Relaxed crystal structures

MgAg7 (Fm-3m), relaxed in revTPSS:
{"group": "Fm-3m", "cell": {"a": 8.136}, "sites": [["Ag", "4a", 0, 0, 0], ["Ag", "24d", 0, 0.25, 0.25], ["Mg", "4b", 0.5, 0.5, 0.5]]}

LiMgAg6 (Fm-3m), relaxed in r2SCAN:
{"group": "Fm-3m", "cell": {"a": 8.167}, "sites": [["Li", "4a", 0, 0, 0], ["Ag", "24d", 0, 0.25, 0.25], ["Mg", "4b", 0.5, 0.5, 0.5]]}

PdPtCu6 (Fm-3m), relaxed in r2SCAN:
{"group": "Fm-3m", "cell": {"a": 7.357}, "sites": [["Pd", "4a", 0, 0, 0], ["Cu", "24d", 0, 0.25, 0.25], ["Pt", "4b", 0.5, 0.5, 0.5]]}

LiPdAg6 (Fm-3m), relaxed in r2SCAN:
{"group": "Fm-3m", "cell": {"a": 8.098}, "sites": [["Li", "4a", 0, 0, 0], ["Ag", "24d", 0, 0.25, 0.25], ["Pd", "4b", 0.5, 0.5, 0.5]]}

LiPtCu6 (Fm-3m), relaxed in r2SCAN:
{"group": "Fm-3m", "cell": {"a": 7.296}, "sites": [["Li", "4a", 0, 0, 0], ["Cu", "24d", 0, 0.25, 0.25], ["Pt", "4b", 0.5, 0.5, 0.5]]}

PtCu6Au (Fm-3m), relaxed in r2SCAN:
{"group": "Fm-3m", "cell": {"a": 7.413}, "sites": [["Au", "4a", 0, 0, 0], ["Cu", "24d", 0, 0.25, 0.25], ["Pt", "4b", 0.5, 0.5, 0.5]]}

ScZrPd6 (Fm-3m), relaxed in r2SCAN:
{"group": "Fm-3m", "cell": {"a": 7.968}, "sites": [["Sc", "4a", 0, 0, 0], ["Pd", "24d", 0, 0.25, 0.25], ["Zr", "4b", 0.5, 0.5, 0.5]]}

ScHfPd6 (Fm-3m), relaxed in r2SCAN:
{"group": "Fm-3m", "cell": {"a": 7.95}, "sites": [["Sc", "4a", 0, 0, 0], ["Pd", "24d", 0, 0.25, 0.25], ["Hf", "4b", 0.5, 0.5, 0.5]]}

ScZrPt6 (Fm-3m), relaxed in r2SCAN:
{"group": "Fm-3m", "cell": {"a": 8}, "sites": [["Sc", "4a", 0, 0, 0], ["Pt", "24d", 0, 0.25, 0.25], ["Zr", "4b", 0.5, 0.5, 0.5]]}

ZrPd6In (Fm-3m), relaxed in r2SCAN:
{"group": "Fm-3m", "cell": {"a": 7.994}, "sites": [["In", "4a", 0, 0, 0], ["Pd", "24d", 0, 0.25, 0.25], ["Zr", "4b", 0.5, 0.5, 0.5]]}

ScTiPd6 (Fm-3m), relaxed in r2SCAN:
{"group": "Fm-3m", "cell": {"a": 7.861}, "sites": [["Sc", "4a", 0, 0, 0], ["Pd", "24d", 0, 0.25, 0.25], ["Ti", "4b", 0.5, 0.5, 0.5]]}

ScZrPd6 (P63/mmc), relaxed in r2SCAN:
{"group": "P6_3/mmc", "cell": {"a": 5.633, "c": 9.237}, "sites": [["Sc", "2a", 0, 0, 0], ["Zr", "2c", "1/3", "2/3", 0.25], ["Pd", "6g", 0.5, 0, 0], ["Pd", "6h", 0.8305, 0.661, 0.25]]}

ScZrPd6 (I4mm), relaxed in r2SCAN:
{"group": "I4mm", "cell": {"a": 3.998, "c": 15.922}, "sites": [["Sc", "2a", 0, 0, 0.125], ["Zr", "2a", 0, 0, 0.8709], ["Pd", "2a", 0, 0, 0.3752], ["Pd", "2a", 0, 0, 0.6207], ["Pd", "4b", 0, 0.5, -0.0024], ["Pd", "4b", 0, 0.5, 0.2489]]}
